Relaxed structures from a DFT study of one triplet O2 molecule in hydrogenated amorphous silicon carbonitride (SiCN:H) with 21% H (modelled as Si46N32C26H28)

They can include metastable forms, forms that only their symmetry keeps from distorting, and reference structures, such as a clean host or a free molecule. Many lattices were held, and may come from another functional. Learned potentials proposed many of the starting structures, and made any amorphous part.

A cell of the film with one added O2 (26 C, 28 H, 32 N, 2 O and 46 Si atoms, net moment 2 μB), relaxed in r2SCAN+rVV10:
134
Lattice="10.6766 -0.1583 -0.1676 -0.1569 11.6929 0.0446 -0.16 0.0459 11.3852" pbc="T T T"
H 2.202 1.446 0.233
Si 6.578 5.169 0.181
H 1.854 7.641 0.194
Si 3.741 9.557 0.18
C 6.698 11.173 0.18
C 3.675 11.351 0.311
H 7.453 0.363 0.436
H 1.211 4.714 0.417
N 5.637 6.665 0.449
Si 4.713 2.991 0.5
H 1.415 11.107 0.78
H 7.007 3.101 1.348
H 10.514 6.988 1.251
C 9.472 7.331 1.255
C 6.182 3.828 1.36
Si 9.352 9.144 1.426
N 4.898 9.08 1.531
H 9.841 0.624 1.676
N 3.882 2.125 1.756
Si 6.157 10.322 1.802
H 8.92 6.693 1.942
Si 4.993 7.383 1.944
Si 3.961 0.4 2.012
H 2.613 8.034 1.961
Si 1.032 11.173 2.187
H 2.618 6.324 2.295
H 0.49 1.855 2.384
H 5.963 4.078 2.402
C 7.754 9.525 2.376
N 0.09 9.739 2.441
C 0.042 0.862 2.497
C 3.145 7.259 2.523
H 6.266 0.856 2.609
H 3.925 2.647 2.636
O 9.336 4.243 2.739
H 6.932 6.06 2.684
C 5.644 0.012 2.964
H 3.844 4.815 2.983
H 8.068 10.337 3.067
N 2.522 11.5 3.124
C 6.281 6.732 3.258
Si 7.389 8.258 3.698
H 1.411 4.336 3.789
Si 10.4 8.967 3.832
O 9.084 4.433 3.925
N 3.924 4.837 3.997
Si 10.261 0.405 4.075
H 8.558 1.94 4.083
N 9.063 7.87 4.238
H 0.959 8.386 4.209
N 8.683 0.974 4.387
Si 2.931 7.679 4.36
H 1.419 1.988 4.655
Si 5.226 5.843 4.653
N 9.992 10.399 4.657
H 6.233 1.99 4.777
Si 2.336 4.934 4.79
Si 2.962 11.183 4.801
N 6.463 9.126 4.886
Si 5.863 0.56 4.957
C 3.286 9.387 5.076
N 0.659 1.607 5.218
N 1.799 6.582 5.178
N 4.381 7.199 5.15
H 7.532 6.548 5.587
Si 4.919 8.721 5.577
N 4.259 0.497 5.694
Si 8.778 7.277 5.85
N 1.749 11.143 5.99
Si 8.634 0.849 6.113
H 9.441 3.008 6.124
H 2.1 2.984 6.183
C 2.489 3.985 6.346
Si 9.983 9.855 6.331
C 5.558 5.234 6.403
Si 7.006 9.705 6.45
C 6.918 11.606 6.47
H 6.513 4.711 6.564
N 9.955 6.273 6.627
Si 0.869 7.078 6.567
N 0.646 8.81 6.58
Si 2.165 9.614 6.562
Si 1.043 0.702 6.65
N 8.801 2.475 6.715
C 10.062 -0.12 6.938
C 8.553 8.838 6.92
Si 4.287 3.978 7.036
H 7.699 6.005 7.292
C 5.551 8.836 7.329
Si 4.128 1 7.481
N 4.966 2.493 7.655
Si 5.578 6.863 7.702
Si 2.057 4.733 8.045
C 2.193 1.007 8.163
C 1.455 6.475 8.238
C 7.342 6.517 8.181
Si 6.958 0.322 8.284
C 2.787 9.533 8.309
Si 8.927 2.721 8.424
Si 10.241 5.993 8.391
N 3.648 4.567 8.467
Si 8.245 8.048 8.599
Si 4.602 9.804 8.601
Si 9.848 -0.084 8.735
N 9.132 4.448 8.755
C 5.021 11.608 8.763
N 7.369 1.964 8.865
N 10.135 1.598 9.093
Si 1.942 11.024 9.086
N 8.083 11.066 9.122
C 4.426 6.921 9.242
Si 2.614 7.761 9.188
Si 5.852 2.702 9.251
N 1.263 3.849 9.278
Si 1.15 2.135 9.391
Si 7.655 5.158 9.353
C 9.807 7.485 9.509
N 0.32 10.68 9.49
C 6.063 4.409 9.84
Si 4.389 5.153 9.811
C 7.298 8.397 10.223
N 4.703 9.33 10.287
Si 5.549 7.844 10.447
Si 0.064 9.194 10.406
Si 5.119 0.222 10.631
N 5.092 1.964 10.63
Si 7.763 10.164 10.576
Si 1.9 3.891 10.948
C 1.916 8.524 10.899
N 1.639 2.201 11.027
N 7.965 5.646 10.982
Si 8.622 7.205 10.962
N 3.57 4.34 11.169
N 9.396 9.807 11.223

A cell of the film with one added O2 (26 C, 28 H, 32 N, 2 O and 46 Si atoms, net moment 2 μB), relaxed in r2SCAN+rVV10:
134
Lattice="10.6766 -0.1583 -0.1676 -0.1569 11.6929 0.0446 -0.16 0.0459 11.3852" pbc="T T T"
Si 6.561 5.171 0.182
H 1.85 7.641 0.202
Si 3.735 9.557 0.186
C 6.692 11.175 0.186
H 2.171 1.472 0.265
C 3.667 11.352 0.313
H 7.448 0.366 0.443
H 1.216 4.757 0.396
Si 4.698 2.992 0.502
N 5.623 6.668 0.453
O 9.502 3.16 0.719
H 1.415 11.087 0.789
H 10.512 6.989 1.247
C 9.465 7.32 1.26
H 6.973 3.101 1.373
C 6.158 3.836 1.366
Si 9.345 9.135 1.435
N 4.892 9.083 1.538
H 9.858 0.63 1.684
N 3.869 2.124 1.759
O 9.617 3.771 1.776
Si 6.152 10.323 1.809
H 8.925 6.673 1.95
Si 4.984 7.386 1.949
Si 3.956 0.399 2.017
H 2.605 8.041 1.971
Si 1.033 11.152 2.197
H 2.607 6.331 2.301
H 0.53 1.828 2.403
H 5.925 4.097 2.401
C 7.748 9.523 2.382
N 0.085 9.723 2.45
C 0.058 0.847 2.509
C 3.136 7.264 2.531
H 6.264 0.858 2.613
H 3.915 2.647 2.639
H 6.926 6.06 2.689
C 5.641 0.015 2.968
H 3.83 4.822 2.985
H 8.065 10.334 3.072
N 2.524 11.488 3.131
C 6.273 6.732 3.262
Si 7.382 8.257 3.704
H 1.386 4.346 3.799
Si 10.392 8.963 3.843
N 3.91 4.84 3.999
Si 10.266 0.402 4.085
H 8.582 1.953 4.087
N 9.054 7.87 4.246
H 0.952 8.386 4.227
N 8.689 0.983 4.389
Si 2.924 7.68 4.369
H 1.424 1.982 4.667
Si 5.217 5.842 4.655
N 9.987 10.398 4.666
H 6.226 1.993 4.782
Si 2.324 4.937 4.795
Si 2.958 11.179 4.811
N 6.457 9.127 4.891
Si 5.857 0.563 4.962
C 3.279 9.385 5.088
N 0.661 1.606 5.228
N 1.795 6.585 5.19
N 4.377 7.199 5.156
H 7.526 6.547 5.591
Si 4.913 8.721 5.584
N 4.254 0.497 5.7
Si 8.771 7.278 5.858
N 1.746 11.143 6.001
Si 8.632 0.853 6.116
H 9.447 3.008 6.134
H 2.089 2.985 6.187
C 2.481 3.985 6.348
Si 9.977 9.856 6.34
C 5.551 5.232 6.405
Si 7 9.707 6.454
C 6.916 11.609 6.472
H 6.506 4.709 6.567
N 9.948 6.273 6.633
Si 0.862 7.08 6.577
N 0.639 8.811 6.593
Si 2.159 9.614 6.574
Si 1.041 0.702 6.662
N 8.799 2.479 6.72
C 10.057 -0.118 6.946
C 8.546 8.839 6.926
Si 4.279 3.978 7.038
H 7.692 6.007 7.294
C 5.545 8.839 7.334
Si 4.122 1 7.488
N 4.958 2.494 7.66
Si 5.57 6.864 7.704
Si 2.049 4.734 8.044
C 2.187 1.008 8.176
C 1.447 6.475 8.246
C 7.334 6.519 8.183
Si 6.953 0.323 8.289
C 2.781 9.534 8.319
Si 8.92 2.722 8.43
Si 10.233 5.994 8.398
N 3.64 4.569 8.467
Si 8.237 8.05 8.604
Si 4.596 9.805 8.607
Si 9.843 -0.083 8.742
N 9.124 4.449 8.765
C 5.017 11.608 8.768
N 7.363 1.965 8.869
N 10.127 1.599 9.1
Si 1.938 11.025 9.102
N 8.078 11.067 9.129
C 4.419 6.923 9.244
Si 2.608 7.761 9.194
Si 5.844 2.702 9.255
N 1.254 3.849 9.276
Si 1.14 2.137 9.401
Si 7.644 5.161 9.354
C 9.799 7.486 9.515
N 0.313 10.681 9.501
C 6.054 4.409 9.841
Si 4.382 5.154 9.81
C 7.29 8.4 10.228
N 4.697 9.331 10.293
Si 0.058 9.193 10.414
Si 5.541 7.845 10.451
Si 5.113 0.223 10.636
N 5.084 1.964 10.635
Si 7.757 10.165 10.583
Si 1.891 3.907 10.943
C 1.91 8.523 10.906
N 1.618 2.219 11.042
N 7.943 5.656 10.98
Si 8.612 7.208 10.967
N 3.561 4.342 11.167
N 9.389 9.801 11.232

A cell of the film with one added O2 (26 C, 28 H, 32 N, 2 O and 46 Si atoms, net moment 2 μB), relaxed in r2SCAN+rVV10:
134
Lattice="10.6766 -0.1583 -0.1676 -0.1569 11.6929 0.0446 -0.16 0.0459 11.3852" pbc="T T T"
H 2.249 1.506 0.236
Si 6.595 5.177 0.188
H 1.903 7.646 0.202
Si 3.78 9.557 0.178
C 6.737 11.185 0.189
C 3.705 11.347 0.283
H 7.494 0.376 0.441
H 1.246 4.763 0.405
Si 4.741 2.994 0.458
N 5.655 6.674 0.459
H 1.438 11.123 0.791
H 10.556 7.006 1.259
C 9.507 7.33 1.275
H 7.015 3.112 1.378
C 6.187 3.834 1.361
Si 9.384 9.145 1.446
N 4.942 9.103 1.527
N 3.868 2.097 1.641
H 9.894 0.656 1.7
Si 6.198 10.34 1.806
Si 3.99 0.392 1.993
H 8.974 6.683 1.969
Si 5.015 7.412 1.951
H 2.655 8.15 2
Si 1.066 11.178 2.203
H 2.608 6.426 2.283
H 0.553 1.865 2.423
H 3.636 2.675 2.439
H 5.934 4.087 2.395
C 7.788 9.542 2.389
C 0.091 0.877 2.529
C 3.161 7.338 2.534
N 0.114 9.752 2.462
H 6.296 0.874 2.633
H 6.949 6.088 2.704
C 5.676 0.019 2.964
H 3.845 4.788 2.99
H 8.106 10.359 3.071
N 2.571 11.476 3.114
C 6.301 6.771 3.268
Si 7.417 8.287 3.716
H 1.361 4.42 3.819
Si 10.421 8.991 3.855
N 3.864 5.051 3.969
Si 10.283 0.416 4.101
H 8.562 1.931 4.098
O 3.217 2.272 4.275
N 9.087 7.89 4.257
H 0.982 8.431 4.255
N 8.692 0.963 4.397
Si 2.965 7.715 4.381
O 4.316 2.776 4.581
H 1.298 2.162 4.73
Si 5.243 5.906 4.656
N 10.01 10.417 4.684
H 6.347 1.901 4.841
Si 2.301 5.023 4.805
Si 3.011 11.188 4.808
N 6.493 9.156 4.906
Si 5.943 0.486 5
C 3.307 9.405 5.095
N 1.809 6.654 5.204
N 4.405 7.239 5.199
N 0.622 1.64 5.276
H 7.569 6.549 5.597
Si 4.945 8.764 5.606
N 4.365 0.36 5.769
Si 8.81 7.287 5.866
N 1.78 11.184 5.979
Si 8.679 0.853 6.134
H 9.5 2.994 6.13
H 2.083 3.054 6.214
C 2.479 4.056 6.354
C 5.58 5.24 6.389
Si 10.009 9.872 6.359
H 6.534 4.713 6.544
Si 7.049 9.704 6.479
C 6.988 11.588 6.507
N 9.994 6.294 6.646
Si 0.896 7.129 6.603
N 0.677 8.854 6.623
Si 2.196 9.659 6.58
Si 1.076 0.722 6.673
N 8.832 2.49 6.715
C 8.589 8.838 6.941
C 10.103 -0.114 6.968
Si 4.299 3.991 7.023
H 7.731 6.01 7.302
C 5.59 8.848 7.348
Si 4.184 0.98 7.496
N 4.984 2.503 7.643
Si 5.607 6.876 7.703
Si 2.082 4.778 8.052
C 2.236 1.022 8.179
C 7.368 6.524 8.189
Si 7.01 0.323 8.305
C 1.49 6.513 8.261
C 2.826 9.567 8.325
Si 8.961 2.736 8.423
Si 10.274 6.006 8.41
N 3.675 4.574 8.464
Si 8.278 8.05 8.618
Si 4.643 9.817 8.611
Si 9.893 -0.07 8.76
N 9.162 4.462 8.765
C 5.076 11.613 8.78
N 7.405 1.976 8.859
N 10.17 1.62 9.094
Si 1.991 11.052 9.133
Si 5.884 2.712 9.231
C 4.457 6.931 9.242
Si 2.65 7.788 9.198
N 8.131 11.078 9.152
N 1.285 3.88 9.271
Si 1.182 2.162 9.389
Si 7.683 5.167 9.362
C 9.84 7.49 9.531
N 0.364 10.7 9.527
C 6.09 4.416 9.839
Si 4.42 5.165 9.804
C 7.333 8.402 10.241
N 4.741 9.328 10.29
Si 0.102 9.205 10.426
Si 5.585 7.846 10.454
Si 5.164 0.227 10.63
N 5.135 1.967 10.608
Si 7.802 10.169 10.595
Si 1.921 3.923 10.939
C 1.956 8.534 10.911
N 1.642 2.236 11.031
N 7.984 5.654 10.994
Si 8.654 7.209 10.982
N 3.595 4.352 11.157
N 9.431 9.804 11.243

A cell of the film with one added O2 (26 C, 28 H, 32 N, 2 O and 46 Si atoms, net moment 2 μB), relaxed in r2SCAN+rVV10:
134
Lattice="10.6766 -0.1583 -0.1676 -0.1569 11.6929 0.0446 -0.16 0.0459 11.3852" pbc="T T T"
Si 6.526 5.16 0.198
H 1.807 7.63 0.213
Si 3.691 9.548 0.198
C 6.648 11.163 0.198
H 2.154 1.437 0.253
C 3.624 11.342 0.328
H 1.161 4.705 0.434
H 7.404 0.354 0.454
Si 4.664 2.981 0.517
N 5.586 6.657 0.467
H 1.366 11.096 0.799
H 10.467 6.979 1.268
C 9.423 7.317 1.276
H 6.956 3.097 1.379
C 6.129 3.823 1.379
Si 9.303 9.132 1.446
N 4.848 9.073 1.549
H 9.791 0.611 1.696
N 3.833 2.115 1.773
Si 6.107 10.313 1.821
Si 3.911 0.39 2.031
H 8.877 6.674 1.964
Si 4.942 7.377 1.962
H 2.562 8.026 1.981
Si 0.982 11.162 2.205
H 2.569 6.315 2.313
H 0.44 1.844 2.402
H 5.901 4.078 2.417
C 7.704 9.517 2.394
C -0.007 0.85 2.515
C 3.095 7.251 2.541
N 0.041 9.727 2.46
H 6.216 0.847 2.628
H 3.878 2.637 2.654
H 6.877 6.057 2.696
C 5.595 0.002 2.983
H 3.795 4.805 3
H 8.019 10.33 3.084
N 2.473 11.489 3.143
C 6.229 6.727 3.274
O 9.258 4.7 3.726
Si 7.339 8.252 3.716
H 1.361 4.324 3.809
Si 10.352 8.956 3.851
N 3.876 4.828 4.015
Si 10.214 0.393 4.095
H 8.497 1.917 4.097
O 8.203 4.171 4.073
H 0.908 8.369 4.226
N 9.011 7.866 4.26
N 8.634 0.954 4.406
Si 2.882 7.668 4.379
H 1.37 1.979 4.675
Si 5.179 5.833 4.67
N 9.949 10.388 4.678
H 6.185 1.978 4.796
Si 2.288 4.922 4.808
Si 2.913 11.172 4.82
N 6.414 9.117 4.905
Si 5.814 0.549 4.976
C 3.236 9.376 5.095
N 0.612 1.595 5.237
N 1.752 6.571 5.197
N 4.334 7.188 5.169
H 7.484 6.539 5.605
Si 4.87 8.711 5.596
N 4.21 0.487 5.712
Si 8.729 7.271 5.871
N 1.702 11.132 6.01
Si 8.585 0.835 6.133
H 9.413 2.981 6.149
H 2.053 2.972 6.201
C 2.441 3.974 6.364
C 5.51 5.224 6.421
Si 9.936 9.844 6.351
Si 6.956 9.696 6.47
C 6.869 11.595 6.491
H 6.465 4.7 6.582
N 9.905 6.263 6.644
Si 0.82 7.066 6.586
N 0.598 8.799 6.599
Si 2.117 9.603 6.581
Si 0.995 0.691 6.67
N 8.757 2.461 6.735
C 8.504 8.83 6.94
C 9.857 11.561 7.003
Si 4.239 3.969 7.053
H 7.651 5.996 7.31
C 5.502 8.826 7.348
Si 4.079 0.99 7.5
N 4.916 2.483 7.673
Si 5.529 6.853 7.72
Si 2.007 4.721 8.062
C 2.144 0.997 8.182
C 7.293 6.508 8.199
Si 6.908 0.312 8.304
C 1.405 6.463 8.256
C 2.738 9.522 8.328
Si 8.879 2.709 8.443
Si 10.191 5.982 8.409
N 3.599 4.557 8.483
Si 8.196 8.038 8.62
Si 4.553 9.794 8.619
Si 9.8 -0.095 8.755
N 9.083 4.437 8.774
C 4.972 11.598 8.782
N 7.321 1.954 8.883
N 10.087 1.587 9.113
Si 1.893 11.013 9.106
N 8.034 11.056 9.142
Si 2.565 7.75 9.206
Si 5.803 2.692 9.268
N 1.214 3.838 9.295
C 4.377 6.911 9.259
Si 1.101 2.124 9.41
Si 7.605 5.148 9.37
C 9.758 7.473 9.528
N 0.271 10.669 9.511
Si 4.34 5.143 9.828
C 6.013 4.399 9.857
C 7.249 8.386 10.243
N 4.654 9.32 10.306
Si 0.015 9.182 10.426
Si 5.499 7.834 10.465
Si 5.069 0.213 10.649
N 5.043 1.954 10.648
Si 7.714 10.153 10.596
C 1.867 8.513 10.918
N 1.591 2.192 11.046
Si 1.851 3.882 10.966
N 7.914 5.635 11
Si 8.573 7.194 10.982
N 3.52 4.33 11.186
N 9.347 9.793 11.243

A cell of the film with one added O2 (26 C, 28 H, 32 N, 2 O and 46 Si atoms, net moment 2 μB), relaxed in r2SCAN+rVV10:
134
Lattice="11.1336 0.1343 0.0898 0.134 11.1444 -0.0813 0.0886 -0.0813 11.3627" pbc="T T T"
H 3.108 3.131 0.07
C 9.508 6.238 0.134
H 4.282 6.588 0.242
H 1.132 1.592 0.336
O 1.973 4.799 0.39
H 10.26 5.471 0.352
Si 7.749 5.866 0.408
H 8.587 1.409 0.543
C 10.954 10.073 0.486
C 4.77 10.622 0.477
Si 1.558 10.315 0.621
N 6.956 7.377 0.84
Si 3.474 1.065 1.011
Si 6.229 3.474 1.017
C 9.659 7.53 0.992
C 8.208 10.195 0.965
C 1.613 0.937 1.072
Si 6.62 11.155 1.081
Si 4.08 8.829 1.256
N 6.41 1.804 1.547
N 7.593 4.493 1.479
Si 7.998 8.474 1.608
Si 9.845 10.537 1.839
H 4.959 5.324 1.865
H 1.01 6.005 1.911
C 2.454 9.413 2.004
H 3.954 3.935 2.154
C 4.995 4.275 2.207
N 10.228 0.907 2.597
N 0.536 6.383 2.744
Si 10.13 7.217 2.655
N 4.813 8.212 2.74
N 6.353 10.835 2.701
Si 0.903 1.227 2.788
C 3.779 1.257 2.822
Si 5.566 1.222 2.998
Si 8.418 4.584 3.073
N 10.448 9.086 3.109
N 9.878 3.712 3.189
N 1.666 2.957 3.255
Si 3.241 10.689 3.325
N 8.833 6.251 3.368
Si 1.129 9.243 3.386
Si 5.871 9.433 3.447
C 7.551 8.641 3.598
Si 9.655 2.034 3.711
C 1.474 10.963 3.898
Si 5.532 4.531 4.042
H 10.066 9.299 4.042
H 8.148 9.446 4.041
Si 3.107 2.47 4.14
Si 0.317 3.719 4.101
N 3.031 6.12 4.073
Si 1.376 6.516 4.215
Si 4.331 7.26 4.168
Si 7.609 6.98 4.405
C 5.851 6.314 4.482
C 4.541 10.178 4.519
N 5.766 1.519 4.641
C 7.253 3.946 4.562
N 1.269 8.173 4.746
N 11.027 2.295 4.754
N 8.658 1.424 5.035
C 4.22 3.77 5.216
Si 7.144 2.198 5.321
C 0.927 5.108 5.399
Si 4.534 0.621 5.509
N 2.919 1.383 5.524
Si 2.902 5.031 5.468
H 5.805 6.165 5.576
Si 1.484 0.343 5.718
H 10.065 4.375 6.04
N 8.213 6.461 5.988
C 3.895 7.924 6.021
Si 10.006 2.001 6.078
H 6.419 8.868 6.097
Si 5 9.363 6.105
Si 7.799 4.757 6.238
Si 2.123 8.495 6.269
C 9.384 3.721 6.601
N 11.189 0.915 6.736
H 4.195 7.107 6.683
N 2.24 10.18 6.65
H 3.13 5.597 6.818
H 7.871 7.014 6.778
H 10.114 9.402 6.932
N 6.476 2.154 6.964
Si 5.279 3.459 7.03
C 5.03 10.991 7.038
Si 0.535 5.816 7.389
N 6.462 4.695 7.467
C 1.044 7.677 7.616
H 8.827 11.173 7.587
Si 3.34 10.837 7.875
Si 6.295 0.73 7.974
H 2.465 2.045 8.108
H 1.545 4.966 8.061
Si 10.79 9.093 8.225
Si 0.366 0.869 8.321
Si 9.777 3.874 8.355
C 8.021 0.249 8.515
N 4.368 3.178 8.475
N 10.241 5.552 8.52
H 1.7 7.555 8.502
C 2.171 1.119 8.609
H 3.616 3.848 8.661
N 10.442 2.316 8.827
N 3.921 9.761 9.088
N 11.105 10.664 9.059
N 8.335 3.523 9.225
Si 6.912 4.485 9.259
Si 8.82 1.869 9.432
C 9.605 8.367 9.493
N 5.582 0.874 9.588
Si 9.243 6.538 9.63
H 2.369 1.277 9.674
H 3.219 9.327 9.68
Si 8.302 9.823 9.709
C 7.336 6.123 9.924
N 6.642 9.232 9.947
Si 4.928 2.439 9.979
Si 5.244 10.382 10.052
H 3.736 7.582 10.385
O 2.294 5.085 10.532
Si 10.165 10.897 10.55
N 6.059 3.592 10.598
Si 6.313 7.604 10.633
H 0.825 7.497 10.703
H 2.293 9.836 10.733
C 9.396 1.44 11.103
Si 10.694 8.345 11.135
N 3.798 2.238 11.227
C 4.487 7.515 11.178
H 10.117 2.215 11.377

A cell of the film with one added O2 (26 C, 28 H, 32 N, 2 O and 46 Si atoms, net moment 2 μB), relaxed in r2SCAN+rVV10:
134
Lattice="11.1336 0.1343 0.0898 0.134 11.1444 -0.0813 0.0886 -0.0813 11.3627" pbc="T T T"
H 3.124 3.144 0.021
O 2.115 4.804 0.13
C 9.531 6.253 0.108
H 4.309 6.604 0.218
H 1.158 1.605 0.306
H 10.283 5.486 0.326
Si 7.772 5.88 0.383
H 8.611 1.423 0.517
C 10.98 10.086 0.461
C 4.796 10.635 0.452
Si 1.585 10.328 0.593
N 6.98 7.392 0.815
C 8.233 10.211 0.939
C 1.638 0.949 1.043
Si 3.5 1.08 0.982
Si 6.253 3.488 0.991
C 9.682 7.545 0.966
Si 6.644 11.171 1.054
Si 4.106 8.845 1.23
N 6.436 1.819 1.521
N 7.617 4.508 1.455
Si 8.021 8.489 1.582
H 4.984 5.339 1.839
Si 9.871 10.552 1.813
H 1.046 6.068 1.873
C 2.478 9.426 1.978
H 3.979 3.949 2.127
C 5.02 4.289 2.182
N 10.254 0.922 2.57
Si 10.152 7.234 2.629
N 0.561 6.401 2.714
N 4.839 8.226 2.714
N 6.379 10.849 2.675
Si 0.929 1.24 2.758
C 3.803 1.271 2.795
Si 5.591 1.236 2.972
Si 8.443 4.598 3.048
N 10.472 9.103 3.084
N 1.69 2.972 3.224
N 9.902 3.725 3.162
N 8.86 6.265 3.344
Si 3.266 10.704 3.299
Si 1.153 9.259 3.361
Si 5.896 9.447 3.421
C 7.576 8.655 3.572
Si 9.681 2.048 3.686
C 1.499 10.979 3.872
Si 5.556 4.545 4.016
N 3.056 6.135 4.046
H 10.089 9.316 4.016
H 8.173 9.461 4.015
Si 3.131 2.484 4.112
Si 0.341 3.734 4.073
Si 4.356 7.275 4.142
Si 1.401 6.532 4.187
Si 7.635 6.994 4.381
C 7.277 3.961 4.537
C 5.876 6.328 4.456
C 4.566 10.193 4.492
N 5.791 1.534 4.614
N 11.052 2.311 4.731
N 1.293 8.188 4.719
N 8.683 1.438 5.008
C 4.244 3.785 5.191
Si 7.169 2.212 5.295
Si 2.925 5.045 5.441
C 0.948 5.125 5.366
Si 4.558 0.636 5.483
N 2.943 1.398 5.497
H 5.829 6.179 5.55
Si 1.508 0.357 5.692
H 10.089 4.388 6.013
N 8.238 6.475 5.964
C 3.918 7.938 5.995
Si 10.031 2.016 6.053
H 6.442 8.883 6.071
Si 5.024 9.378 6.08
Si 7.823 4.771 6.213
Si 2.147 8.509 6.245
N 0.079 0.793 6.621
C 9.408 3.735 6.576
N 2.265 10.194 6.625
H 4.219 7.121 6.658
H 3.148 5.612 6.792
H 7.894 7.027 6.753
N 6.502 2.167 6.938
H 10.139 9.415 6.908
Si 5.304 3.471 7.007
C 5.054 11.005 7.012
N 6.487 4.709 7.441
Si 0.555 5.828 7.357
C 1.068 7.689 7.59
H 8.855 11.185 7.563
Si 3.364 10.852 7.85
Si 6.321 0.743 7.947
H 1.557 4.965 8.018
H 2.49 2.061 8.087
Si 10.816 9.106 8.2
Si 0.391 0.883 8.296
Si 9.801 3.889 8.331
C 8.047 0.262 8.489
N 4.396 3.189 8.45
N 10.263 5.568 8.495
H 1.724 7.56 8.475
C 2.195 1.133 8.585
H 3.662 3.876 8.66
N 10.466 2.329 8.802
N 11.129 10.678 9.035
N 3.946 9.776 9.062
N 8.359 3.537 9.2
Si 6.934 4.498 9.234
Si 8.844 1.883 9.407
C 9.629 8.381 9.469
N 5.612 0.885 9.563
H 2.393 1.289 9.65
Si 9.264 6.552 9.605
H 3.247 9.335 9.652
Si 8.325 9.835 9.683
C 7.359 6.136 9.899
N 6.667 9.244 9.923
Si 4.956 2.45 9.953
Si 5.27 10.395 10.026
O 2.511 5.107 10.293
H 3.761 7.592 10.361
Si 10.19 10.911 10.525
N 6.086 3.604 10.574
Si 6.336 7.617 10.608
H 0.849 7.509 10.679
H 2.318 9.846 10.706
C 9.42 1.453 11.077
Si 10.718 8.359 11.109
N 3.824 2.249 11.198
C 4.513 7.53 11.154
H 10.141 2.228 11.351

A cell of the film with one added O2 (26 C, 28 H, 32 N, 2 O and 46 Si atoms, net moment 2 μB), relaxed in r2SCAN+rVV10:
134
Lattice="11.3335 0.0023 -0.0803 0.0021 11.3326 0.0532 -0.0801 0.0533 11.3846" pbc="T T T"
C 6.929 3.209 0.135
H 10.319 8.056 0.116
N 0.322 1.191 0.207
H 0.277 5.019 0.408
Si 2.729 4.596 0.598
H 6.835 4.151 0.688
Si 10.501 4.098 0.821
H 2.666 10.94 0.812
C 2.531 2.888 1.05
H 8.459 5.575 1.016
O 3.121 8.415 1.026
O 4.336 8.324 1.174
N 7.052 0.031 1.272
N 4.888 1.45 1.327
N 9.174 1.544 1.35
Si 6.517 1.791 1.422
C 10.17 10.438 1.444
Si 10.856 1.139 1.648
H 1.551 3.05 1.647
C 9.088 4.985 1.693
N 11.202 3.06 1.969
Si 8.635 11.324 1.967
C 2.613 5.473 2.247
H 10.552 9.72 2.188
Si 3.72 2.197 2.322
H 9.596 5.725 2.346
H 1.706 6.098 2.276
H 3.444 6.182 2.386
H 6.586 8.217 2.425
N 7.026 2.59 2.826
H 1.95 0.652 2.873
N 2.964 0.773 2.894
Si 8.072 4.072 3.032
H 6.078 5.344 2.979
H 8.251 8.308 3.023
C 7.195 8.323 3.333
H 2.319 8.535 3.329
C 11.197 0.936 3.599
Si 10.919 2.843 3.625
N 4.207 3.362 3.622
C 6.754 5.126 3.834
C 8.279 11.259 3.768
Si 2.734 4.375 3.887
N 4.937 9.981 3.935
Si 7.859 1.771 4.138
Si 6.759 9.998 4.108
Si 3.766 11.308 4.246
C 9.15 3.171 4.275
N 2.504 8.487 4.331
C 1.308 3.31 4.539
Si 10.112 11.004 4.492
Si 6.909 6.93 4.572
Si 5.692 3.676 4.68
H 4.659 0.989 4.795
H 2.412 6.462 4.804
Si 4.205 8.653 4.854
N 10.845 9.385 4.879
Si 1.195 1.38 5.003
N 2.929 5.615 5.084
N 5.217 7.215 5.113
N 6.723 2.247 5.42
C 2.258 11.166 5.394
Si 1.327 9.27 5.456
N 8.306 7.241 5.667
N 6.929 10.078 5.834
N 10.482 4.755 5.94
Si 9.835 8.21 5.873
N 9.679 0.173 6.017
Si 9.005 3.92 6.011
Si 4.288 6.016 6.055
H 10.894 7.229 6.057
Si 0.628 3.854 6.22
N 5.138 4.53 6.163
H 10.57 5.576 6.528
C 4.079 9.27 6.547
C 0.454 2.021 6.647
Si 8.371 10.561 6.646
H 3.328 3.073 6.717
N 7.754 4.884 6.877
N 1.528 8.502 6.963
Si 5.672 10.037 7.022
Si 3.071 10.803 7.009
Si 10.177 1.437 7.07
Si 7.36 1.889 7.067
N 8.938 2.588 7.081
Si 8.381 6.425 7.256
H 1.61 5.824 7.362
C 9.15 9.092 7.441
Si 6.202 4.35 7.51
H 9.803 6.412 7.636
N 7.691 0.292 7.716
C 3.178 2.719 7.742
C 1.211 4.867 7.702
N 3.861 6.643 7.706
Si 3.062 8.252 7.655
C 4.629 11.368 7.89
Si 1.643 1.684 8.017
H 10.092 9.367 7.983
C 6.235 2.681 8.161
H 0.275 5.092 8.236
Si 4.632 1.781 8.332
C 1.756 11.168 8.306
N 6.216 9.25 8.49
N 7.732 7.008 8.742
C 10.299 0.822 8.836
Si 7.831 8.708 8.834
Si 0.105 10.781 8.834
Si 2.259 3.948 8.895
N 5.599 4.889 9.104
Si 8.643 0.162 9.161
H 6.979 6.494 9.194
Si 4.358 6.062 9.289
N 3.329 9.064 9.321
Si 4.868 9.995 9.271
H 7.087 1.638 9.558
C 1.276 2.562 9.62
Si 5.886 3.287 9.905
Si 2.131 10.202 9.913
N 4.593 2.086 10.08
Si 10.949 2.09 10.128
H 2.144 6.037 10.138
H 4.844 7.165 10.143
C 2.893 5.219 10.22
N 0.345 9.804 10.198
C 8.477 9.851 10.202
C 7.747 1.167 10.273
N 5.414 10.715 10.719
N 9.858 3.298 10.752
C 2.752 0.076 11.138
Si 7.081 10.946 11.069
Si 4.442 0.754 11.181
Si 1.834 1.692 11.179
Si 10.168 9.566 11.199
Si 8.484 2.42 11.324
